Relaxed structures from a DFT study of these cases:
- acetone adsorbed on bare TiN(100)
- the reaction acetone → C3H6O* (in which its C bonds to the surface's N) on bare TiN(100)
- the reaction acetone → C3H5O* + H* (by C-H scission, with the H going to the surface's N) on bare TiN(100)
- the reaction acetone → C3H5O* + H* (by C-H scission, on the surface's metal atoms) on bare TiN(100)

They can include metastable forms and reference structures, such as a clean host or a free molecule. Learned potentials proposed many of the starting structures, and made any amorphous part.

A slab (C3H6N52OTi52), relaxed in r2SCAN+rVV10 with the first 52 atoms held:
114
Lattice="10.77 0 0 0 10.77 0 0 0 25" pbc="T T F"
N 0 0 6
Ti 2.071 0.414 6
N 4.142 0.828 6
Ti 6.214 1.243 6
N 8.285 1.657 6
Ti 10.356 2.071 6
N 1.657 2.485 6
Ti 3.728 2.9 6
N 5.799 3.314 6
Ti 7.87 3.728 6
N 9.942 4.142 6
Ti 1.243 4.557 6
N 3.314 4.971 6
Ti 5.385 5.385 6
N 7.456 5.799 6
Ti 9.527 6.214 6
N 0.828 6.628 6
Ti 2.9 7.042 6
N 4.971 7.456 6
Ti 7.042 7.87 6
N 9.113 8.285 6
Ti 0.414 8.699 6
N 2.485 9.113 6
Ti 4.557 9.527 6
N 6.628 9.942 6
Ti 8.699 10.356 6
Ti 0 0 8.112
N 2.071 0.414 8.112
Ti 4.142 0.828 8.112
N 6.214 1.243 8.112
Ti 8.285 1.657 8.112
N 10.356 2.071 8.112
Ti 1.657 2.485 8.112
N 3.728 2.9 8.112
Ti 5.799 3.314 8.112
N 7.87 3.728 8.112
Ti 9.942 4.142 8.112
N 1.243 4.557 8.112
Ti 3.314 4.971 8.112
N 5.385 5.385 8.112
Ti 7.456 5.799 8.112
N 9.527 6.214 8.112
Ti 0.828 6.628 8.112
N 2.9 7.042 8.112
Ti 4.971 7.456 8.112
N 7.042 7.87 8.112
Ti 9.113 8.285 8.112
N 0.414 8.699 8.112
Ti 2.485 9.113 8.112
N 4.557 9.527 8.112
Ti 6.628 9.942 8.112
N 8.699 10.356 8.112
N 0 -0.001 10.234
Ti 2.069 0.413 10.231
N 4.142 0.827 10.24
Ti 6.215 1.244 10.225
N 8.285 1.654 10.24
Ti 10.356 2.065 10.228
N 1.656 2.484 10.24
Ti 3.728 2.9 10.227
N 5.8 3.315 10.24
Ti 7.871 3.733 10.222
N 9.941 4.145 10.242
Ti 1.24 4.555 10.226
N 3.313 4.971 10.24
Ti 5.385 5.387 10.226
N 7.456 5.801 10.242
Ti 9.523 6.234 10.235
N 0.826 6.629 10.244
Ti 2.896 7.042 10.222
N 4.974 7.457 10.241
Ti 7.062 7.873 10.235
Ti 0.394 8.7 10.239
N 2.482 9.111 10.24
Ti 4.56 9.526 10.222
N 6.63 9.942 10.243
Ti 8.706 10.336 10.24
N 9.113 8.284 10.252
Ti 0.002 0.003 12.235
Ti 4.142 0.828 12.235
Ti 8.28 1.662 12.229
Ti 1.657 2.487 12.236
Ti 5.798 3.315 12.234
Ti 9.941 4.142 12.234
Ti 3.314 4.972 12.235
Ti 7.456 5.799 12.238
Ti 0.832 6.624 12.236
Ti 4.972 7.455 12.233
Ti 2.493 9.11 12.229
Ti 6.622 9.944 12.236
N 2.074 0.414 12.399
N 6.211 1.245 12.393
N 10.354 2.072 12.399
N 3.728 2.9 12.393
N 7.868 3.728 12.391
N 1.243 4.555 12.393
N 5.383 5.384 12.392
N 9.53 6.196 12.375
N 2.901 7.041 12.392
N 7.026 7.866 12.375
Ti 9.112 8.284 12.363
N 0.435 8.7 12.377
N 4.557 9.528 12.392
N 8.691 10.375 12.377
O 9.086 8.245 14.486
H 9.776 0.08 14.751
H 0.477 9.865 14.77
C 10.335 10.105 15.331
C 9.503 8.867 15.472
H 10.612 10.535 16.292
H 8.573 7.479 16.799
C 9.178 8.381 16.846
H 10.099 8.183 17.404
H 8.644 9.157 17.404

A slab (C3H6N52OTi52), relaxed in r2SCAN+rVV10 with the first 52 atoms held:
114
Lattice="10.77 0 0 0 10.77 0 0 0 25" pbc="T T F"
N 0 0 6
Ti 2.071 0.414 6
N 4.142 0.828 6
Ti 6.214 1.243 6
N 8.285 1.657 6
Ti 10.356 2.071 6
N 1.657 2.485 6
Ti 3.728 2.9 6
N 5.799 3.314 6
Ti 7.87 3.728 6
N 9.942 4.142 6
Ti 1.243 4.557 6
N 3.314 4.971 6
Ti 5.385 5.385 6
N 7.456 5.799 6
Ti 9.527 6.214 6
N 0.828 6.628 6
Ti 2.9 7.042 6
N 4.971 7.456 6
Ti 7.042 7.87 6
N 9.113 8.285 6
Ti 0.414 8.699 6
N 2.485 9.113 6
Ti 4.557 9.527 6
N 6.628 9.942 6
Ti 8.699 10.356 6
Ti 0 0 8.112
N 2.071 0.414 8.112
Ti 4.142 0.828 8.112
N 6.214 1.243 8.112
Ti 8.285 1.657 8.112
N 10.356 2.071 8.112
Ti 1.657 2.485 8.112
N 3.728 2.9 8.112
Ti 5.799 3.314 8.112
N 7.87 3.728 8.112
Ti 9.942 4.142 8.112
N 1.243 4.557 8.112
Ti 3.314 4.971 8.112
N 5.385 5.385 8.112
Ti 7.456 5.799 8.112
N 9.527 6.214 8.112
Ti 0.828 6.628 8.112
N 2.9 7.042 8.112
Ti 4.971 7.456 8.112
N 7.042 7.87 8.112
Ti 9.113 8.285 8.112
N 0.414 8.699 8.112
Ti 2.485 9.113 8.112
N 4.557 9.527 8.112
Ti 6.628 9.942 8.112
N 8.699 10.356 8.112
Ti 2.071 0.414 10.23
N 4.143 0.827 10.241
Ti 6.216 1.241 10.231
N 8.287 1.653 10.242
Ti 10.357 2.07 10.224
N 1.653 2.493 10.244
Ti 3.724 2.901 10.232
N 5.796 3.315 10.241
Ti 7.866 3.731 10.231
N 9.939 4.146 10.238
Ti 1.237 4.585 10.228
N 3.309 4.972 10.245
Ti 5.375 5.388 10.229
N 7.458 5.8 10.244
Ti 9.547 6.24 10.213
Ti 2.868 7.037 10.226
N 4.968 7.456 10.247
Ti 7.067 7.872 10.23
Ti 0.397 8.67 10.214
N 2.485 9.114 10.239
Ti 4.567 9.524 10.226
N 6.634 9.939 10.247
Ti 8.706 10.335 10.23
N 0.002 10.765 10.243
N 0.827 6.629 10.274
N 9.116 8.283 10.259
Ti 0 0.012 12.235
Ti 4.144 0.825 12.237
Ti 8.286 1.662 12.236
Ti 1.656 2.476 12.237
Ti 5.796 3.315 12.238
Ti 9.939 4.137 12.225
Ti 3.303 4.98 12.243
Ti 7.444 5.792 12.236
Ti 4.975 7.459 12.236
Ti 2.491 9.118 12.225
Ti 6.636 9.937 12.245
N 9.501 6.178 12.264
N 0.438 8.736 12.264
N 2.075 0.417 12.391
N 6.215 1.242 12.391
N 10.356 2.073 12.389
N 3.725 2.901 12.39
N 7.867 3.726 12.391
N 1.236 4.562 12.382
N 5.378 5.385 12.39
N 2.893 7.047 12.384
N 7.046 7.864 12.399
Ti 9.126 8.273 12.443
N 4.562 9.527 12.389
N 8.706 10.353 12.397
Ti 0.808 6.643 12.6
O 0.312 6.972 14.325
C 9.889 7.767 14.51
H 8.656 5.998 14.78
H 0.277 9.587 14.778
C 8.893 6.934 15.301
C 10.275 9.008 15.3
H 7.962 7.485 15.46
H 9.408 9.654 15.46
H 9.299 6.655 16.284
H 10.691 8.74 16.282

A slab (C3H6N52OTi52), relaxed in r2SCAN+rVV10 with the first 52 atoms held:
114
Lattice="10.77 0 0 0 10.77 0 0 0 25" pbc="T T F"
N 0 0 6
Ti 2.071 0.414 6
N 4.142 0.828 6
Ti 6.214 1.243 6
N 8.285 1.657 6
Ti 10.356 2.071 6
N 1.657 2.485 6
Ti 3.728 2.9 6
N 5.799 3.314 6
Ti 7.87 3.728 6
N 9.942 4.142 6
Ti 1.243 4.557 6
N 3.314 4.971 6
Ti 5.385 5.385 6
N 7.456 5.799 6
Ti 9.527 6.214 6
N 0.828 6.628 6
Ti 2.9 7.042 6
N 4.971 7.456 6
Ti 7.042 7.87 6
N 9.113 8.285 6
Ti 0.414 8.699 6
N 2.485 9.113 6
Ti 4.557 9.527 6
N 6.628 9.942 6
Ti 8.699 10.356 6
Ti 0 0 8.112
N 2.071 0.414 8.112
Ti 4.142 0.828 8.112
N 6.214 1.243 8.112
Ti 8.285 1.657 8.112
N 10.356 2.071 8.112
Ti 1.657 2.485 8.112
N 3.728 2.9 8.112
Ti 5.799 3.314 8.112
N 7.87 3.728 8.112
Ti 9.942 4.142 8.112
N 1.243 4.557 8.112
Ti 3.314 4.971 8.112
N 5.385 5.385 8.112
Ti 7.456 5.799 8.112
N 9.527 6.214 8.112
Ti 0.828 6.628 8.112
N 2.9 7.042 8.112
Ti 4.971 7.456 8.112
N 7.042 7.87 8.112
Ti 9.113 8.285 8.112
N 0.414 8.699 8.112
Ti 2.485 9.113 8.112
N 4.557 9.527 8.112
Ti 6.628 9.942 8.112
N 8.699 10.356 8.112
Ti 2.073 0.412 10.226
N 4.144 0.827 10.24
Ti 6.215 1.241 10.231
N 8.287 1.654 10.24
Ti 10.356 2.068 10.222
N 1.656 2.484 10.24
Ti 3.728 2.899 10.226
N 5.8 3.314 10.24
Ti 7.871 3.732 10.221
N 9.941 4.146 10.241
Ti 1.241 4.556 10.225
N 3.313 4.971 10.24
Ti 5.385 5.386 10.225
N 7.456 5.802 10.244
Ti 9.524 6.234 10.237
N 0.827 6.629 10.242
Ti 2.894 7.042 10.223
N 4.974 7.456 10.24
Ti 7.061 7.877 10.238
Ti 0.394 8.695 10.232
N 2.483 9.112 10.242
Ti 4.563 9.527 10.227
N 6.629 9.942 10.234
Ti 8.699 10.335 10.24
N -0.001 10.768 10.244
N 9.113 8.284 10.252
Ti 0.004 0.002 12.235
Ti 4.14 0.828 12.236
Ti 8.289 1.664 12.23
Ti 1.656 2.485 12.235
Ti 5.799 3.313 12.235
Ti 9.943 4.144 12.233
Ti 3.314 4.969 12.234
Ti 7.454 5.793 12.236
Ti 0.829 6.629 12.238
Ti 4.965 7.452 12.229
Ti 2.487 9.112 12.234
Ti 6.625 9.945 12.234
N 2.072 0.415 12.393
N 6.214 1.245 12.399
N 10.357 2.072 12.392
N 3.728 2.899 12.393
N 7.87 3.729 12.392
N 1.244 4.555 12.391
N 5.382 5.383 12.393
N 9.532 6.197 12.379
N 2.9 7.04 12.391
N 7.024 7.863 12.376
Ti 9.113 8.283 12.363
N 0.432 8.701 12.37
N 4.556 9.526 12.397
N 8.697 10.377 12.378
O 9.181 8.302 14.485
H 6.587 8.854 14.719
H 7.425 10.41 14.832
C 7.263 9.45 15.341
C 8.573 8.737 15.472
H 6.795 9.646 16.305
H 10.113 8.051 16.781
C 9.158 8.569 16.836
H 9.293 9.547 17.31
H 8.469 8.012 17.479

A slab (C3H6N52OTi52), relaxed in r2SCAN+rVV10 with the first 52 atoms held:
114
Lattice="10.77 0 0 0 10.77 0 0 0 25" pbc="T T F"
N 0 0 6
Ti 2.071 0.414 6
N 4.142 0.828 6
Ti 6.214 1.243 6
N 8.285 1.657 6
Ti 10.356 2.071 6
N 1.657 2.485 6
Ti 3.728 2.9 6
N 5.799 3.314 6
Ti 7.87 3.728 6
N 9.942 4.142 6
Ti 1.243 4.557 6
N 3.314 4.971 6
Ti 5.385 5.385 6
N 7.456 5.799 6
Ti 9.527 6.214 6
N 0.828 6.628 6
Ti 2.9 7.042 6
N 4.971 7.456 6
Ti 7.042 7.87 6
N 9.113 8.285 6
Ti 0.414 8.699 6
N 2.485 9.113 6
Ti 4.557 9.527 6
N 6.628 9.942 6
Ti 8.699 10.356 6
Ti 0 0 8.112
N 2.071 0.414 8.112
Ti 4.142 0.828 8.112
N 6.214 1.243 8.112
Ti 8.285 1.657 8.112
N 10.356 2.071 8.112
Ti 1.657 2.485 8.112
N 3.728 2.9 8.112
Ti 5.799 3.314 8.112
N 7.87 3.728 8.112
Ti 9.942 4.142 8.112
N 1.243 4.557 8.112
Ti 3.314 4.971 8.112
N 5.385 5.385 8.112
Ti 7.456 5.799 8.112
N 9.527 6.214 8.112
Ti 0.828 6.628 8.112
N 2.9 7.042 8.112
Ti 4.971 7.456 8.112
N 7.042 7.87 8.112
Ti 9.113 8.285 8.112
N 0.414 8.699 8.112
Ti 2.485 9.113 8.112
N 4.557 9.527 8.112
Ti 6.628 9.942 8.112
N 8.699 10.356 8.112
N 0.003 0 10.239
Ti 2.092 0.419 10.237
N 4.153 0.834 10.238
Ti 6.21 1.255 10.155
N 8.271 1.656 10.239
Ti 10.334 2.066 10.237
N 1.657 2.485 10.241
Ti 3.76 2.895 10.229
Ti 7.846 3.712 10.228
N 9.936 4.14 10.238
Ti 1.248 4.557 10.216
N 3.317 4.969 10.239
Ti 5.391 5.359 10.224
N 7.456 5.802 10.242
Ti 9.527 6.211 10.218
N 0.829 6.627 10.235
Ti 2.901 7.044 10.216
N 4.973 7.453 10.239
Ti 7.039 7.882 10.231
N 9.111 8.288 10.237
Ti 0.413 8.698 10.216
N 2.488 9.114 10.236
Ti 4.562 9.545 10.234
N 6.624 9.952 10.242
Ti 8.683 10.366 10.231
N 5.803 3.304 10.291
Ti 1.63 2.493 12.229
Ti 9.95 4.161 12.225
Ti 3.292 4.97 12.232
Ti 7.473 5.817 12.236
Ti 0.828 6.63 12.229
Ti 4.964 7.444 12.228
Ti 9.124 8.285 12.229
Ti 2.485 9.1 12.229
Ti 6.634 9.885 12.245
Ti 0.018 10.763 12.233
Ti 4.075 0.81 12.252
Ti 8.358 1.659 12.252
N 3.703 2.903 12.335
N 7.89 3.743 12.335
N 2.069 0.413 12.405
N 10.356 2.075 12.405
N 1.241 4.562 12.385
N 5.381 5.397 12.407
N 9.532 6.218 12.388
N 2.894 7.042 12.382
N 7.044 7.88 12.397
N 0.417 8.696 12.385
N 4.554 9.518 12.379
N 8.708 10.349 12.375
Ti 5.783 3.424 12.479
N 6.223 1.195 12.778
C 6.145 1.592 14.25
O 5.872 2.957 14.316
H 4.035 1.095 14.543
H 8.285 1.945 14.541
H 7.772 0.273 14.924
H 5.152 10.518 14.926
C 5.02 0.832 14.962
C 7.477 1.323 14.96
H 4.972 1.158 16.003
H 7.398 1.642 16.001

A slab (C3H6N52OTi52), relaxed in r2SCAN+rVV10 with the first 52 atoms held:
114
Lattice="10.77 0 0 0 10.77 0 0 0 25" pbc="T T F"
N 0 0 6
Ti 2.071 0.414 6
N 4.142 0.828 6
Ti 6.214 1.243 6
N 8.285 1.657 6
Ti 10.356 2.071 6
N 1.657 2.485 6
Ti 3.728 2.9 6
N 5.799 3.314 6
Ti 7.87 3.728 6
N 9.942 4.142 6
Ti 1.243 4.557 6
N 3.314 4.971 6
Ti 5.385 5.385 6
N 7.456 5.799 6
Ti 9.527 6.214 6
N 0.828 6.628 6
Ti 2.9 7.042 6
N 4.971 7.456 6
Ti 7.042 7.87 6
N 9.113 8.285 6
Ti 0.414 8.699 6
N 2.485 9.113 6
Ti 4.557 9.527 6
N 6.628 9.942 6
Ti 8.699 10.356 6
Ti 0 0 8.112
N 2.071 0.414 8.112
Ti 4.142 0.828 8.112
N 6.214 1.243 8.112
Ti 8.285 1.657 8.112
N 10.356 2.071 8.112
Ti 1.657 2.485 8.112
N 3.728 2.9 8.112
Ti 5.799 3.314 8.112
N 7.87 3.728 8.112
Ti 9.942 4.142 8.112
N 1.243 4.557 8.112
Ti 3.314 4.971 8.112
N 5.385 5.385 8.112
Ti 7.456 5.799 8.112
N 9.527 6.214 8.112
Ti 0.828 6.628 8.112
N 2.9 7.042 8.112
Ti 4.971 7.456 8.112
N 7.042 7.87 8.112
Ti 9.113 8.285 8.112
N 0.414 8.699 8.112
Ti 2.485 9.113 8.112
N 4.557 9.527 8.112
Ti 6.628 9.942 8.112
N 8.699 10.356 8.112
Ti 2.072 0.414 10.225
N 4.142 0.828 10.241
Ti 6.213 1.242 10.227
N 8.285 1.657 10.241
Ti 10.356 2.07 10.224
N 1.656 2.487 10.241
Ti 3.727 2.9 10.226
N 5.799 3.314 10.241
Ti 7.869 3.729 10.225
N 9.941 4.143 10.241
Ti 1.243 4.562 10.232
N 3.314 4.971 10.241
Ti 5.384 5.385 10.226
N 7.457 5.799 10.241
Ti 9.531 6.219 10.236
N 0.828 6.627 10.238
Ti 2.893 7.041 10.232
N 4.971 7.456 10.243
Ti 7.048 7.871 10.231
N 9.113 8.285 10.238
Ti 0.411 8.692 10.236
N 2.485 9.113 10.241
Ti 4.559 9.527 10.225
N 6.629 9.941 10.241
Ti 8.7 10.352 10.232
N 0.001 10.769 10.241
Ti 0.003 0.005 12.234
Ti 4.142 0.83 12.237
Ti 8.284 1.657 12.237
Ti 1.658 2.485 12.237
Ti 5.799 3.312 12.237
Ti 9.939 4.137 12.234
Ti 3.316 4.97 12.238
Ti 7.451 5.795 12.234
Ti 0.83 6.627 12.249
Ti 4.971 7.457 12.238
Ti 9.111 8.285 12.249
Ti 2.49 9.118 12.234
Ti 6.626 9.942 12.238
N 2.072 0.416 12.39
N 6.214 1.242 12.391
N 10.356 2.071 12.39
N 3.729 2.9 12.39
N 7.869 3.726 12.39
N 1.243 4.553 12.392
N 5.385 5.384 12.391
N 9.524 6.208 12.39
N 2.903 7.043 12.392
N 7.039 7.869 12.392
N 0.418 8.704 12.389
N 4.557 9.528 12.39
N 8.699 10.359 12.392
H 0.198 5.988 14.748
H 8.778 7.434 14.733
H 1.165 7.477 14.735
H 9.743 8.924 14.747
C 0.659 6.753 15.387
C 9.282 8.159 15.386
H 1.386 6.286 16.047
H 8.553 8.626 16.045
C 10.356 7.457 16.183
O 10.356 7.458 17.391

A slab (C3H6N52OTi52), relaxed in r2SCAN+rVV10 with the first 52 atoms held:
114
Lattice="10.77 0 0 0 10.77 0 0 0 25" pbc="T T F"
N 0 0 6
Ti 2.071 0.414 6
N 4.142 0.828 6
Ti 6.214 1.243 6
N 8.285 1.657 6
Ti 10.356 2.071 6
N 1.657 2.485 6
Ti 3.728 2.9 6
N 5.799 3.314 6
Ti 7.87 3.728 6
N 9.942 4.142 6
Ti 1.243 4.557 6
N 3.314 4.971 6
Ti 5.385 5.385 6
N 7.456 5.799 6
Ti 9.527 6.214 6
N 0.828 6.628 6
Ti 2.9 7.042 6
N 4.971 7.456 6
Ti 7.042 7.87 6
N 9.113 8.285 6
Ti 0.414 8.699 6
N 2.485 9.113 6
Ti 4.557 9.527 6
N 6.628 9.942 6
Ti 8.699 10.356 6
Ti 0 0 8.112
N 2.071 0.414 8.112
Ti 4.142 0.828 8.112
N 6.214 1.243 8.112
Ti 8.285 1.657 8.112
N 10.356 2.071 8.112
Ti 1.657 2.485 8.112
N 3.728 2.9 8.112
Ti 5.799 3.314 8.112
N 7.87 3.728 8.112
Ti 9.942 4.142 8.112
N 1.243 4.557 8.112
Ti 3.314 4.971 8.112
N 5.385 5.385 8.112
Ti 7.456 5.799 8.112
N 9.527 6.214 8.112
Ti 0.828 6.628 8.112
N 2.9 7.042 8.112
Ti 4.971 7.456 8.112
N 7.042 7.87 8.112
Ti 9.113 8.285 8.112
N 0.414 8.699 8.112
Ti 2.485 9.113 8.112
N 4.557 9.527 8.112
Ti 6.628 9.942 8.112
N 8.699 10.356 8.112
Ti 2.075 0.415 10.228
N 4.145 0.828 10.24
Ti 6.218 1.242 10.233
N 8.288 1.65 10.248
Ti 10.354 2.062 10.23
N 1.655 2.484 10.241
Ti 3.727 2.9 10.227
N 5.801 3.315 10.241
Ti 7.871 3.738 10.231
N 9.939 4.149 10.248
Ti 1.24 4.556 10.231
N 3.311 4.971 10.239
Ti 5.383 5.385 10.227
N 7.456 5.801 10.244
Ti 9.518 6.255 10.232
N 0.824 6.628 10.244
Ti 2.887 7.041 10.219
N 4.975 7.457 10.242
Ti 7.086 7.877 10.232
Ti 0.378 8.693 10.221
N 2.483 9.112 10.243
Ti 4.568 9.528 10.22
N 6.631 9.941 10.243
Ti 8.707 10.313 10.232
N 0.001 10.768 10.245
N 9.114 8.285 10.26
Ti 4.143 0.828 12.236
Ti 8.285 1.672 12.237
Ti 1.654 2.486 12.238
Ti 5.8 3.311 12.238
Ti 9.945 4.13 12.237
Ti 3.31 4.972 12.236
Ti 7.446 5.797 12.245
Ti 0.831 6.643 12.239
Ti 4.964 7.456 12.229
Ti 2.501 9.115 12.232
Ti 6.62 9.939 12.244
Ti 0.013 10.759 12.24
N 6.985 7.858 12.317
N 0.469 8.71 12.312
N 8.698 10.353 12.35
N 2.075 0.413 12.387
N 6.218 1.244 12.392
N 10.354 2.067 12.392
N 3.727 2.9 12.388
N 7.873 3.73 12.393
N 1.237 4.557 12.391
N 5.378 5.384 12.386
N 9.523 6.215 12.35
N 2.896 7.043 12.383
N 4.56 9.528 12.385
Ti 9.103 8.282 12.739
O 9.742 8.412 14.542
C 8.413 8.139 14.705
H 8.771 6.021 14.922
H 7.904 10.228 14.909
H 7.043 6.482 14.972
H 6.5 9.121 14.969
C 8.063 6.78 15.263
C 7.555 9.253 15.258
H 8.076 6.771 16.364
H 7.565 9.274 16.358

A slab (C3H6N52OTi52), relaxed in r2SCAN+rVV10 with the first 52 atoms held:
114
Lattice="10.77 0 0 0 10.77 0 0 0 25" pbc="T T F"
N 0 0 6
Ti 2.071 0.414 6
N 4.142 0.828 6
Ti 6.214 1.243 6
N 8.285 1.657 6
Ti 10.356 2.071 6
N 1.657 2.485 6
Ti 3.728 2.9 6
N 5.799 3.314 6
Ti 7.87 3.728 6
N 9.942 4.142 6
Ti 1.243 4.557 6
N 3.314 4.971 6
Ti 5.385 5.385 6
N 7.456 5.799 6
Ti 9.527 6.214 6
N 0.828 6.628 6
Ti 2.9 7.042 6
N 4.971 7.456 6
Ti 7.042 7.87 6
N 9.113 8.285 6
Ti 0.414 8.699 6
N 2.485 9.113 6
Ti 4.557 9.527 6
N 6.628 9.942 6
Ti 8.699 10.356 6
Ti 0 0 8.112
N 2.071 0.414 8.112
Ti 4.142 0.828 8.112
N 6.214 1.243 8.112
Ti 8.285 1.657 8.112
N 10.356 2.071 8.112
Ti 1.657 2.485 8.112
N 3.728 2.9 8.112
Ti 5.799 3.314 8.112
N 7.87 3.728 8.112
Ti 9.942 4.142 8.112
N 1.243 4.557 8.112
Ti 3.314 4.971 8.112
N 5.385 5.385 8.112
Ti 7.456 5.799 8.112
N 9.527 6.214 8.112
Ti 0.828 6.628 8.112
N 2.9 7.042 8.112
Ti 4.971 7.456 8.112
N 7.042 7.87 8.112
Ti 9.113 8.285 8.112
N 0.414 8.699 8.112
Ti 2.485 9.113 8.112
N 4.557 9.527 8.112
Ti 6.628 9.942 8.112
N 8.699 10.356 8.112
Ti 2.047 0.424 10.23
N 4.137 0.828 10.237
Ti 6.212 1.245 10.212
N 8.285 1.658 10.236
Ti 10.374 2.056 10.223
Ti 3.714 2.897 10.228
N 5.796 3.312 10.235
Ti 7.87 3.728 10.215
N 9.943 4.139 10.233
Ti 1.247 4.544 10.237
N 3.314 4.967 10.24
Ti 5.383 5.38 10.219
N 7.458 5.798 10.236
Ti 9.532 6.225 10.227
N 0.827 6.629 10.243
Ti 2.891 7.037 10.225
N 4.972 7.453 10.236
Ti 7.05 7.871 10.23
N 9.116 8.289 10.242
Ti 0.412 8.716 10.214
N 2.483 9.113 10.236
Ti 4.549 9.524 10.228
N 6.631 9.943 10.238
Ti 8.726 10.358 10.233
N 0.002 0 10.274
N 1.656 2.486 10.254
Ti 4.157 0.844 12.226
Ti 8.254 1.662 12.228
Ti 5.799 3.313 12.229
Ti 9.927 4.127 12.221
Ti 3.329 4.967 12.238
Ti 7.454 5.781 12.23
Ti 0.837 6.535 12.232
Ti 4.991 7.445 12.232
Ti 9.025 8.266 12.235
Ti 2.582 9.117 12.22
Ti 6.608 9.951 12.232
N 2.099 0.402 12.303
N 10.328 2.091 12.337
Ti 1.68 2.5 12.346
Ti 10.732 0.129 12.393
N 6.213 1.248 12.384
N 3.741 2.898 12.391
N 7.862 3.729 12.385
N 1.243 4.557 12.402
N 5.387 5.38 12.388
N 9.523 6.211 12.389
N 2.904 7.037 12.389
N 7.038 7.866 12.402
N 4.562 9.529 12.402
N 8.692 10.357 12.384
N 0.421 8.656 12.548
H 0.428 8.867 13.556
O 0.268 0.151 14.415
H 0.338 2.804 14.677
C 1.26 2.266 14.847
C 1.234 0.888 14.883
H 2.652 10.047 14.863
H 2.053 2.786 15.371
C 2.378 0.129 15.495
H 3.257 0.752 15.662
H 2.053 10.492 16.456

A slab (C3H6N52OTi52), relaxed in r2SCAN+rVV10 with the first 52 atoms held:
114
Lattice="10.77 0 0 0 10.77 0 0 0 25" pbc="T T F"
N 0 0 6
Ti 2.071 0.414 6
N 4.142 0.828 6
Ti 6.214 1.243 6
N 8.285 1.657 6
Ti 10.356 2.071 6
N 1.657 2.485 6
Ti 3.728 2.9 6
N 5.799 3.314 6
Ti 7.87 3.728 6
N 9.942 4.142 6
Ti 1.243 4.557 6
N 3.314 4.971 6
Ti 5.385 5.385 6
N 7.456 5.799 6
Ti 9.527 6.214 6
N 0.828 6.628 6
Ti 2.9 7.042 6
N 4.971 7.456 6
Ti 7.042 7.87 6
N 9.113 8.285 6
Ti 0.414 8.699 6
N 2.485 9.113 6
Ti 4.557 9.527 6
N 6.628 9.942 6
Ti 8.699 10.356 6
Ti 0 0 8.112
N 2.071 0.414 8.112
Ti 4.142 0.828 8.112
N 6.214 1.243 8.112
Ti 8.285 1.657 8.112
N 10.356 2.071 8.112
Ti 1.657 2.485 8.112
N 3.728 2.9 8.112
Ti 5.799 3.314 8.112
N 7.87 3.728 8.112
Ti 9.942 4.142 8.112
N 1.243 4.557 8.112
Ti 3.314 4.971 8.112
N 5.385 5.385 8.112
Ti 7.456 5.799 8.112
N 9.527 6.214 8.112
Ti 0.828 6.628 8.112
N 2.9 7.042 8.112
Ti 4.971 7.456 8.112
N 7.042 7.87 8.112
Ti 9.113 8.285 8.112
N 0.414 8.699 8.112
Ti 2.485 9.113 8.112
N 4.557 9.527 8.112
Ti 6.628 9.942 8.112
N 8.699 10.356 8.112
Ti 2.041 0.407 10.229
N 4.139 0.828 10.241
Ti 6.224 1.247 10.225
N 8.288 1.654 10.247
Ti 10.359 2.034 10.226
N 1.656 2.483 10.242
Ti 3.729 2.898 10.229
N 5.802 3.315 10.243
Ti 7.87 3.746 10.237
N 9.941 4.14 10.242
Ti 1.238 4.551 10.225
N 3.315 4.971 10.24
Ti 5.404 5.388 10.237
Ti 9.506 6.239 10.226
N 0.822 6.633 10.239
Ti 2.895 7.043 10.224
N 4.974 7.458 10.238
Ti 7.064 7.861 10.227
Ti 0.389 8.726 10.23
N 2.479 9.112 10.245
Ti 4.555 9.529 10.227
N 6.635 9.942 10.243
Ti 8.732 10.336 10.235
N -0.001 10.768 10.239
N 7.457 5.801 10.253
N 9.113 8.286 10.282
Ti 4.149 0.829 12.232
Ti 8.286 1.656 12.242
Ti 1.656 2.482 12.241
Ti 5.8 3.315 12.241
Ti 9.946 4.135 12.226
Ti 3.311 4.971 12.233
Ti 0.831 6.625 12.224
Ti 4.957 7.458 12.225
Ti 2.487 9.117 12.24
Ti 6.622 9.942 12.231
Ti 7.465 5.796 12.344
N 9.546 6.195 12.307
N 7.018 7.886 12.31
N 2.087 0.418 12.356
N 6.214 1.245 12.387
N 10.355 2.083 12.355
N 3.729 2.899 12.389
N 7.877 3.722 12.39
N 1.242 4.554 12.388
N 5.373 5.385 12.38
N 2.898 7.041 12.387
N 0.425 8.693 12.354
N 4.554 9.53 12.39
N 8.688 10.355 12.374
Ti 0.004 0.001 12.463
Ti 9.111 8.297 12.471
H 0.049 0.065 14.213
O 8.994 7.951 14.418
H 6.584 6.87 14.668
C 7.432 6.217 14.821
H 10.721 6.069 14.855
C 8.693 6.772 14.876
H 7.253 5.28 15.334
C 9.834 6.018 15.494
H 9.588 4.976 15.699
H 10.099 6.508 16.435
